Relaxed crystal structures

Ba7ZnNb16O48 (Pm), relaxed in r2SCANh:
{"group": "Pm", "cell": {"a": 12.242, "b": 7.748, "c": 10.448, "beta": 89.75}, "sites": [["Zn", "1a", 0.9678, 0, 0.1386], ["Ba", "1a", 0.5018, 0, 0.0055], ["Ba", "1a", 0.2483, 0, 0.5172], ["Ba", "1a", 0.7541, 0, 0.4878], ["Ba", "1b", 0.0065, 0.5, 0.0038], ["Ba", "1b", 0.493, 0.5, -0.0083], ["Ba", "1b", 0.2601, 0.5, 0.4967], ["Ba", "1b", 0.7433, 0.5, 0.5097], ["Nb", "2c", 0.0269, 0.2551, 0.3524], ["Nb", "2c", 0.521, 0.2496, 0.3471], ["Nb", "2c", 0.4794, 0.2479, 0.653], ["Nb", "2c", 0.976, 0.251, 0.6517], ["Nb", "2c", 0.2699, 0.2466, 0.1485], ["Nb", "2c", 0.7717, 0.2559, 0.1492], ["Nb", "2c", 0.2267, 0.2476, 0.8487], ["Nb", "2c", 0.7303, 0.2486, 0.8488], ["O", "1a", 0.3034, 0, 0.1566], ["O", "1a", 0.7959, 0, 0.1549], ["O", "1a", 0.21, 0, 0.8239], ["O", "1a", 0.7021, 0, 0.8571], ["O", "1a", 0.0402, 0, 0.34], ["O", "1a", 0.5482, 0, 0.3361], ["O", "1a", 0.447, 0, 0.6583], ["O", "1a", 0.9625, 0, 0.636], ["O", "1b", 0.2871, 0.5, 0.1449], ["O", "1b", 0.807, 0.5, 0.1575], ["O", "1b", 0.2056, 0.5, 0.8605], ["O", "1b", 0.7064, 0.5, 0.8378], ["O", "1b", 0.0421, 0.5, 0.3233], ["O", "1b", 0.5447, 0.5, 0.3586], ["O", "1b", 0.464, 0.5, 0.6452], ["O", "1b", 0.9465, 0.5, 0.6486], ["O", "2c", 0.0606, 0.2589, 0.795], ["O", "2c", 0.5577, 0.249, 0.8053], ["O", "2c", 0.4425, 0.2615, 0.1957], ["O", "2c", 0.9475, 0.2354, 0.1883], ["O", "2c", 0.3092, 0.2663, 0.6965], ["O", "2c", 0.8095, 0.2374, 0.6945], ["O", "2c", 0.1932, 0.2481, 0.3054], ["O", "2c", 0.6927, 0.2561, 0.3019], ["O", "2c", 0.3473, 0.2421, 0.9609], ["O", "2c", 0.8462, 0.2558, 0.9611], ["O", "2c", 0.1518, 0.2321, 0.038], ["O", "2c", 0.652, 0.2594, 0.0408], ["O", "2c", 0.0965, 0.2605, 0.5313], ["O", "2c", 0.5982, 0.2369, 0.5392], ["O", "2c", 0.4028, 0.2411, 0.461], ["O", "2c", 0.9024, 0.2594, 0.4552]]}

Ba7CuNb16O48 (P1), relaxed in r2SCANh:
{"group": "P1", "cell": {"a": 12.26, "b": 7.791, "c": 10.448, "alpha": 89.92, "beta": 89.63, "gamma": 90.01}, "sites": [["Cu", "1a", 0.9505, 0.0011, 0.1775], ["Ba", "1a", 0.501, 0.0009, 0.0042], ["Ba", "1a", 0.2532, 0.0002, 0.5116], ["Ba", "1a", 0.7497, -0.0004, 0.4962], ["Ba", "1a", 0.005, 0.5007, 0.0013], ["Ba", "1a", 0.4919, 0.5013, 0.99], ["Ba", "1a", 0.2581, 0.5002, 0.506], ["Ba", "1a", 0.7472, 0.4996, 0.5025], ["Nb", "1a", 0.0286, 0.2592, 0.3539], ["Nb", "1a", 0.0288, 0.746, 0.3536], ["Nb", "1a", 0.5215, 0.2521, 0.3474], ["Nb", "1a", 0.5215, 0.7516, 0.3475], ["Nb", "1a", 0.4789, 0.2461, 0.6529], ["Nb", "1a", 0.4787, 0.7485, 0.653], ["Nb", "1a", 0.9758, 0.2402, 0.6526], ["Nb", "1a", 0.9755, 0.7398, 0.6521], ["Nb", "1a", 0.271, 0.2413, 0.1487], ["Nb", "1a", 0.2712, 0.7443, 0.1479], ["Nb", "1a", 0.7695, 0.257, 0.1467], ["Nb", "1a", 0.7697, 0.7429, 0.1468], ["Nb", "1a", 0.2273, 0.26, 0.8505], ["Nb", "1a", 0.226, 0.7666, 0.8499], ["Nb", "1a", 0.7284, 0.2567, 0.8476], ["Nb", "1a", 0.7286, 0.7565, 0.848], ["O", "1a", 0.2978, 0, 0.1577], ["O", "1a", 0.7945, 0.0008, 0.1451], ["O", "1a", 0.2076, 0.0018, 0.8295], ["O", "1a", 0.7052, 0.0009, 0.8539], ["O", "1a", 0.0449, 0.0011, 0.3323], ["O", "1a", 0.5452, 0.0005, 0.344], ["O", "1a", 0.4517, -0.0003, 0.652], ["O", "1a", 0.9619, -0.0007, 0.6419], ["O", "1a", 0.2935, 0.5006, 0.1462], ["O", "1a", 0.8002, 0.5005, 0.1592], ["O", "1a", 0.2104, 0.4996, 0.8542], ["O", "1a", 0.702, 0.5008, 0.8357], ["O", "1a", 0.0392, 0.5014, 0.3285], ["O", "1a", 0.5472, 0.5005, 0.3522], ["O", "1a", 0.4608, 0.4998, 0.6515], ["O", "1a", 0.9495, 0.5001, 0.6442], ["O", "1a", 0.0613, 0.2616, 0.7944], ["O", "1a", 0.0621, 0.7365, 0.7943], ["O", "1a", 0.5573, 0.2456, 0.8051], ["O", "1a", 0.5574, 0.7546, 0.805], ["O", "1a", 0.4428, 0.2559, 0.1962], ["O", "1a", 0.443, 0.7452, 0.196], ["O", "1a", 0.9414, 0.2415, 0.1951], ["O", "1a", 0.9414, 0.7604, 0.1948], ["O", "1a", 0.3102, 0.2579, 0.6966], ["O", "1a", 0.3095, 0.7419, 0.6974], ["O", "1a", 0.8102, 0.2429, 0.6945], ["O", "1a", 0.8101, 0.759, 0.6944], ["O", "1a", 0.1932, 0.2553, 0.3059], ["O", "1a", 0.1931, 0.7466, 0.3054], ["O", "1a", 0.6923, 0.2495, 0.3009], ["O", "1a", 0.6924, 0.7515, 0.301], ["O", "1a", 0.3485, 0.2429, 0.9618], ["O", "1a", 0.3479, 0.7622, 0.9616], ["O", "1a", 0.8432, 0.2671, 0.9607], ["O", "1a", 0.8434, 0.7363, 0.9606], ["O", "1a", 0.1539, 0.2449, 0.0377], ["O", "1a", 0.1538, 0.7527, 0.0368], ["O", "1a", 0.6494, 0.2588, 0.0392], ["O", "1a", 0.6496, 0.7428, 0.0392], ["O", "1a", 0.0971, 0.2547, 0.531], ["O", "1a", 0.0972, 0.7453, 0.5308], ["O", "1a", 0.5985, 0.2449, 0.5391], ["O", "1a", 0.5983, 0.7544, 0.5391], ["O", "1a", 0.4031, 0.2486, 0.4616], ["O", "1a", 0.4029, 0.752, 0.4616], ["O", "1a", 0.904, 0.2516, 0.4581], ["O", "1a", 0.9042, 0.7491, 0.4578]]}

Ba7CrNb16O48 (Pm), relaxed in r2SCANh:
{"group": "Pm", "cell": {"a": 12.258, "b": 7.768, "c": 10.454, "beta": 89.64}, "sites": [["Cr", "1a", 0.9664, 0, 0.1509], ["Ba", "1a", 0.5002, 0, 0.0036], ["Ba", "1a", 0.2564, 0, 0.5042], ["Ba", "1a", 0.7487, 0, 0.5009], ["Ba", "1b", 0.0058, 0.5, -0.0004], ["Ba", "1b", 0.494, 0.5, 0.9914], ["Ba", "1b", 0.2531, 0.5, 0.5085], ["Ba", "1b", 0.7494, 0.5, 0.4989], ["Nb", "2c", 0.0274, 0.2549, 0.3525], ["Nb", "2c", 0.5217, 0.2512, 0.3473], ["Nb", "2c", 0.4791, 0.2494, 0.6529], ["Nb", "2c", 0.9763, 0.2492, 0.6521], ["Nb", "2c", 0.2709, 0.2486, 0.1492], ["Nb", "2c", 0.7707, 0.2549, 0.1477], ["Nb", "2c", 0.2269, 0.2466, 0.8499], ["Nb", "2c", 0.7291, 0.2506, 0.8483], ["O", "1a", 0.2998, 0, 0.1584], ["O", "1a", 0.8021, 0, 0.1431], ["O", "1a", 0.2073, 0, 0.8332], ["O", "1a", 0.7073, 0, 0.8508], ["O", "1a", 0.0455, 0, 0.3228], ["O", "1a", 0.5415, 0, 0.3466], ["O", "1a", 0.4514, 0, 0.6487], ["O", "1a", 0.9558, 0, 0.6447], ["O", "1b", 0.2921, 0.5, 0.1455], ["O", "1b", 0.7963, 0.5, 0.1605], ["O", "1b", 0.2079, 0.5, 0.855], ["O", "1b", 0.6995, 0.5, 0.8413], ["O", "1b", 0.0425, 0.5, 0.338], ["O", "1b", 0.5522, 0.5, 0.3496], ["O", "1b", 0.4594, 0.5, 0.655], ["O", "1b", 0.9537, 0.5, 0.6401], ["O", "2c", 0.0608, 0.2606, 0.7951], ["O", "2c", 0.5571, 0.2434, 0.8049], ["O", "2c", 0.4434, 0.2571, 0.196], ["O", "2c", 0.9439, 0.2471, 0.1927], ["O", "2c", 0.309, 0.2566, 0.697], ["O", "2c", 0.8096, 0.2494, 0.6943], ["O", "2c", 0.1938, 0.2538, 0.3062], ["O", "2c", 0.6931, 0.2416, 0.301], ["O", "2c", 0.3477, 0.2426, 0.9614], ["O", "2c", 0.8446, 0.2643, 0.9605], ["O", "2c", 0.1527, 0.2411, 0.0393], ["O", "2c", 0.6506, 0.2535, 0.0397], ["O", "2c", 0.0968, 0.2454, 0.5314], ["O", "2c", 0.5984, 0.2479, 0.5393], ["O", "2c", 0.4032, 0.2549, 0.4612], ["O", "2c", 0.9034, 0.2476, 0.4561]]}

Ba7AgNb16O48 (Pm), relaxed in r2SCANh:
{"group": "Pm", "cell": {"a": 12.18, "b": 7.708, "c": 10.473, "beta": 89.81}, "sites": [["Ag", "1a", 1.0372, 0, 0.0949], ["Ba", "1a", 0.5085, 0, 0.0113], ["Ba", "1a", 0.2417, 0, 0.5202], ["Ba", "1a", 0.7568, 0, 0.4817], ["Ba", "1b", 0.0075, 0.5, 1.0106], ["Ba", "1b", 0.4931, 0.5, 0.9849], ["Ba", "1b", 0.2613, 0.5, 0.4897], ["Ba", "1b", 0.7414, 0.5, 0.5133], ["Nb", "2c", 0.0233, 0.2515, 0.3511], ["Nb", "2c", 0.5215, 0.2496, 0.3474], ["Nb", "2c", 0.4797, 0.2463, 0.6516], ["Nb", "2c", 0.9773, 0.2526, 0.6519], ["Nb", "2c", 0.2731, 0.2455, 0.1503], ["Nb", "2c", 0.7737, 0.2525, 0.1496], ["Nb", "2c", 0.2261, 0.2476, 0.8458], ["Nb", "2c", 0.7324, 0.2485, 0.8502], ["O", "1a", 0.3087, 0, 0.1608], ["O", "1a", 0.7775, 0, 0.1577], ["O", "1a", 0.2085, 0, 0.8164], ["O", "1a", 0.7018, 0, 0.8628], ["O", "1a", 0.0485, 0, 0.3631], ["O", "1a", 0.5482, 0, 0.3266], ["O", "1a", 0.4428, 0, 0.6609], ["O", "1a", 0.9685, 0, 0.6353], ["O", "1b", 0.2791, 0.5, 0.1379], ["O", "1b", 0.8154, 0.5, 0.1606], ["O", "1b", 0.2052, 0.5, 0.8695], ["O", "1b", 0.708, 0.5, 0.8322], ["O", "1b", 0.0413, 0.5, 0.3201], ["O", "1b", 0.5396, 0.5, 0.3646], ["O", "1b", 0.4667, 0.5, 0.6421], ["O", "1b", 0.9416, 0.5, 0.6514], ["O", "2c", 0.0607, 0.262, 0.7974], ["O", "2c", 0.558, 0.2477, 0.8035], ["O", "2c", 0.4398, 0.2697, 0.1958], ["O", "2c", 0.9483, 0.2147, 0.1909], ["O", "2c", 0.3085, 0.2728, 0.6965], ["O", "2c", 0.8104, 0.2304, 0.6955], ["O", "2c", 0.1938, 0.2483, 0.3022], ["O", "2c", 0.6911, 0.2647, 0.3017], ["O", "2c", 0.3445, 0.2384, 0.9618], ["O", "2c", 0.8486, 0.2576, 0.9624], ["O", "2c", 0.1478, 0.2107, 0.0391], ["O", "2c", 0.6532, 0.2681, 0.0394], ["O", "2c", 0.0966, 0.2712, 0.5331], ["O", "2c", 0.5981, 0.2306, 0.537], ["O", "2c", 0.4023, 0.2349, 0.4606], ["O", "2c", 0.9006, 0.2614, 0.4556]]}

Ba7CuNb16O48 (Pm), relaxed in r2SCANh:
{"group": "Pm", "cell": {"a": 12.174, "b": 7.676, "c": 10.435, "beta": 89.65}, "sites": [["Cu", "1a", 1.0436, 0, 0.1048], ["Ba", "1a", 0.5102, 0, 0.0159], ["Ba", "1a", 0.2406, 0, 0.52], ["Ba", "1a", 0.7572, 0, 0.4803], ["Ba", "1b", 0.0101, 0.5, 1.0149], ["Ba", "1b", 0.4906, 0.5, 0.9835], ["Ba", "1b", 0.2621, 0.5, 0.4895], ["Ba", "1b", 0.7416, 0.5, 0.5119], ["Nb", "2c", 0.0236, 0.2506, 0.3481], ["Nb", "2c", 0.5216, 0.25, 0.3465], ["Nb", "2c", 0.4797, 0.2454, 0.6522], ["Nb", "2c", 0.9775, 0.2533, 0.6519], ["Nb", "2c", 0.2715, 0.2437, 0.1508], ["Nb", "2c", 0.7755, 0.2527, 0.1488], ["Nb", "2c", 0.2243, 0.2465, 0.846], ["Nb", "2c", 0.7322, 0.2491, 0.8497], ["O", "1a", 0.3119, 0, 0.169], ["O", "1a", 0.7749, 0, 0.1566], ["O", "1a", 0.2062, 0, 0.811], ["O", "1a", 0.7025, 0, 0.8662], ["O", "1a", 0.0532, 0, 0.3647], ["O", "1a", 0.5482, 0, 0.3222], ["O", "1a", 0.4401, 0, 0.6629], ["O", "1a", 0.9706, 0, 0.6352], ["O", "1b", 0.2743, 0.5, 0.1352], ["O", "1b", 0.8212, 0.5, 0.1648], ["O", "1b", 0.2044, 0.5, 0.8745], ["O", "1b", 0.7062, 0.5, 0.828], ["O", "1b", 0.0379, 0.5, 0.3118], ["O", "1b", 0.5403, 0.5, 0.3671], ["O", "1b", 0.4674, 0.5, 0.6439], ["O", "1b", 0.9388, 0.5, 0.6511], ["O", "2c", 0.0597, 0.2648, 0.799], ["O", "2c", 0.5576, 0.2452, 0.805], ["O", "2c", 0.4396, 0.2746, 0.1956], ["O", "2c", 0.9543, 0.1972, 0.1868], ["O", "2c", 0.3073, 0.2756, 0.6979], ["O", "2c", 0.8099, 0.2275, 0.6946], ["O", "2c", 0.1941, 0.2518, 0.3048], ["O", "2c", 0.6916, 0.2657, 0.3013], ["O", "2c", 0.342, 0.2344, 0.963], ["O", "2c", 0.8486, 0.2627, 0.962], ["O", "2c", 0.1452, 0.1918, 0.0454], ["O", "2c", 0.654, 0.2723, 0.0408], ["O", "2c", 0.0959, 0.2748, 0.5331], ["O", "2c", 0.5982, 0.2283, 0.5377], ["O", "2c", 0.4028, 0.2337, 0.4612], ["O", "2c", 0.9008, 0.2605, 0.4531]]}

Ba7NiNb16O48 (P1), relaxed in r2SCANh:
{"group": "P1", "cell": {"a": 12.228, "b": 7.787, "c": 10.439, "alpha": 89.92, "beta": 89.79, "gamma": 90.01}, "sites": [["Ni", "1a", 0.9637, 0.0012, 0.1572], ["Ba", "1a", 0.4984, 0.0006, -0.0006], ["Ba", "1a", 0.2516, 0.0002, 0.5165], ["Ba", "1a", 0.7538, -0.0004, 0.4885], ["Ba", "1a", 0.0043, 0.5009, -0.0021], ["Ba", "1a", 0.4973, 0.5009, 0.9967], ["Ba", "1a", 0.2583, 0.5002, 0.4981], ["Ba", "1a", 0.7433, 0.4998, 0.509], ["Nb", "1a", 0.0267, 0.2597, 0.3512], ["Nb", "1a", 0.0269, 0.7449, 0.3509], ["Nb", "1a", 0.5214, 0.2522, 0.3477], ["Nb", "1a", 0.5214, 0.7532, 0.3477], ["Nb", "1a", 0.4794, 0.2456, 0.6535], ["Nb", "1a", 0.4791, 0.748, 0.6534], ["Nb", "1a", 0.9762, 0.2415, 0.6509], ["Nb", "1a", 0.9761, 0.7419, 0.6506], ["Nb", "1a", 0.2706, 0.24, 0.1483], ["Nb", "1a", 0.2706, 0.7456, 0.1479], ["Nb", "1a", 0.7725, 0.2559, 0.15], ["Nb", "1a", 0.7725, 0.7446, 0.1499], ["Nb", "1a", 0.2273, 0.261, 0.8495], ["Nb", "1a", 0.2265, 0.7646, 0.849], ["Nb", "1a", 0.7301, 0.2522, 0.8494], ["Nb", "1a", 0.7301, 0.7557, 0.8492], ["O", "1a", 0.3021, -0.0002, 0.1513], ["O", "1a", 0.8037, 0.0006, 0.1653], ["O", "1a", 0.2141, 0.0015, 0.8282], ["O", "1a", 0.7035, 0.0009, 0.8516], ["O", "1a", 0.0313, 0.0011, 0.3309], ["O", "1a", 0.547, 0.0004, 0.3397], ["O", "1a", 0.4497, -0.0002, 0.6587], ["O", "1a", 0.958, -0.0005, 0.6358], ["O", "1a", 0.2876, 0.5003, 0.1522], ["O", "1a", 0.7995, 0.5006, 0.1549], ["O", "1a", 0.2039, 0.4997, 0.8553], ["O", "1a", 0.7066, 0.5007, 0.8448], ["O", "1a", 0.0484, 0.5013, 0.3306], ["O", "1a", 0.5448, 0.5004, 0.3559], ["O", "1a", 0.4643, 0.4998, 0.6463], ["O", "1a", 0.952, 0.5, 0.6483], ["O", "1a", 0.0614, 0.2531, 0.7938], ["O", "1a", 0.062, 0.745, 0.7938], ["O", "1a", 0.5583, 0.2508, 0.806], ["O", "1a", 0.5583, 0.7496, 0.8058], ["O", "1a", 0.4424, 0.2588, 0.1962], ["O", "1a", 0.4426, 0.742, 0.1961], ["O", "1a", 0.9462, 0.2494, 0.1895], ["O", "1a", 0.9463, 0.7525, 0.1892], ["O", "1a", 0.3103, 0.2645, 0.6962], ["O", "1a", 0.3095, 0.7354, 0.6968], ["O", "1a", 0.8099, 0.2449, 0.6951], ["O", "1a", 0.8099, 0.7569, 0.6949], ["O", "1a", 0.1919, 0.2416, 0.3048], ["O", "1a", 0.192, 0.7601, 0.3043], ["O", "1a", 0.6925, 0.2549, 0.3024], ["O", "1a", 0.6925, 0.7458, 0.3023], ["O", "1a", 0.3486, 0.2512, 0.9617], ["O", "1a", 0.3481, 0.7532, 0.9615], ["O", "1a", 0.8458, 0.2543, 0.9626], ["O", "1a", 0.8459, 0.7479, 0.9624], ["O", "1a", 0.1529, 0.2386, 0.0367], ["O", "1a", 0.1529, 0.7587, 0.0361], ["O", "1a", 0.6522, 0.2496, 0.0418], ["O", "1a", 0.6523, 0.7518, 0.0417], ["O", "1a", 0.0969, 0.2528, 0.5303], ["O", "1a", 0.0969, 0.7474, 0.5302], ["O", "1a", 0.5985, 0.2384, 0.5394], ["O", "1a", 0.5983, 0.7608, 0.5394], ["O", "1a", 0.4028, 0.2443, 0.4617], ["O", "1a", 0.4027, 0.7565, 0.4617], ["O", "1a", 0.9026, 0.2614, 0.4558], ["O", "1a", 0.9027, 0.7392, 0.4553]]}
